Relaxed surfaces of Li3PO4 (I-42m)

Miller indices refer to the conventional cell with roughly a = 4.3 Å, c = 8.5 Å. A slab's termination, or an adsorbate's site, needn't be the most stable one. Unless it was free, the lattice is the bulk crystal's, which may come from another functional.

A (112) slab (15 Li, 20 O and 5 P atoms), relaxed in r2SCAN with the first 16 atoms held:
40
Lattice="5.1095 0 0 0 6.1108 0 0 0 25.9368" pbc="T T F"
O 1.418 0 11.56
O 4.021 1.794 11.928
O 4.021 4.317 11.928
O 1.1 3.055 11.987
Li 4.738 0 12.463
Li 2.183 1.528 12.463
P 4.738 3.055 12.463
Li 2.183 4.583 12.463
O 4.7 3.055 14.009
O 4.382 0 14.436
O 2.194 1.262 14.377
O 2.194 4.849 14.377
P 2.911 0 14.912
Li 0.356 1.528 14.912
Li 2.911 3.055 14.912
Li 0.356 4.583 14.912
O 2.72 1.772 7.104
O 2.72 4.339 7.104
O 4.878 3.055 7.228
Li 3.12 0 7.613
Li 0.939 1.735 7.582
P 3.399 3.055 7.62
Li 0.939 4.376 7.582
O 3.279 3.055 9.182
O 0.772 1.252 9.446
O 0.772 4.859 9.446
O 2.96 0 9.571
P 1.483 0 10.015
Li 4.043 1.534 10.015
Li 1.506 3.055 10.037
Li 4.043 4.577 10.015
O 2.874 0 16.469
O 0.317 1.784 16.82
O 2.502 3.055 16.807
O 0.317 4.327 16.82
Li 1.04 0 17.158
Li 3.602 1.616 17.284
Li 3.602 4.495 17.284
P 1.05 3.055 17.414
O 1.057 3.055 18.895

A (101) slab (18 Li, 24 O and 6 P atoms), relaxed in r2SCAN:
48
Lattice="4.321 0 0 0 9.2606 0 0 0 25.5253" pbc="T T F"
Li 4.314 4.198 7.502
O 3.189 2.606 7.74
O 0.518 6.473 7.658
Li 4.214 0.931 7.98
Li 2.009 5.715 8.321
O 3.513 8.484 8.476
O 1.346 3.996 8.724
P 4.243 7.195 8.875
P 2.25 2.756 8.951
O 1.365 1.502 9.147
O 3.313 6.122 9.531
Li 2.155 9.041 9.672
O 0.954 7.567 9.981
Li 0.001 4.529 10.11
O 3.103 3.015 10.221
Li 0.045 1.591 10.768
Li 2.142 6.357 11.023
O 3.062 0.192 11.389
O 0.937 4.923 11.711
Li 0.016 8.011 11.664
Li 2.191 3.447 11.873
O 1.291 1.769 12.293
O 3.469 6.494 12.542
P 2.189 0.548 12.612
P 0.028 5.278 12.913
O 1.308 8.592 12.983
O 3.451 4.057 13.232
Li 0.03 2.379 13.653
O 3.098 0.903 13.814
Li 2.177 7.075 13.861
O 0.902 5.635 14.136
Li 4.302 8.729 14.502
Li 2.206 4.235 14.757
O 0.942 2.811 15.305
Li 2.161 1.297 15.415
O 3.115 7.519 15.545
Li 4.315 6.046 15.854
O 1.152 8.965 15.994
O 3.526 4.324 16.379
P 0.089 3.07 16.575
P 2.082 7.891 16.65
O 3.507 1.83 16.801
O 1.353 6.603 17.049
Li 4.17 0.111 17.205
Li 2.054 4.895 17.545
O 1.028 3.221 17.785
O 2.678 8.614 17.867
Li 2.154 1.628 18.023

A (001) slab (9 Li, 12 O and 3 P atoms), relaxed in r2SCAN:
24
Lattice="4.321 0 0 0 4.321 0 0 0 26.346" pbc="T T F"
Li 0 2.16 7.316
O 3.438 0.9 8.18
O 0.883 3.421 8.18
P 0 0 9.072
Li 2.16 2.16 9.118
O 0.894 0.887 9.974
O 3.427 3.434 9.974
Li 2.16 0 11.126
Li 0 2.16 11.126
O 3.053 1.269 12.278
O 1.268 3.052 12.278
Li 0 0 13.173
P 2.16 2.16 13.173
O 1.268 1.269 14.068
O 3.053 3.052 14.068
Li 2.16 0 15.22
Li 0 2.16 15.22
O 3.427 0.887 16.372
O 0.894 3.434 16.372
Li 2.16 2.16 17.228
P 0 0 17.274
O 0.883 0.9 18.166
O 3.438 3.421 18.166
Li 0 2.16 19.03
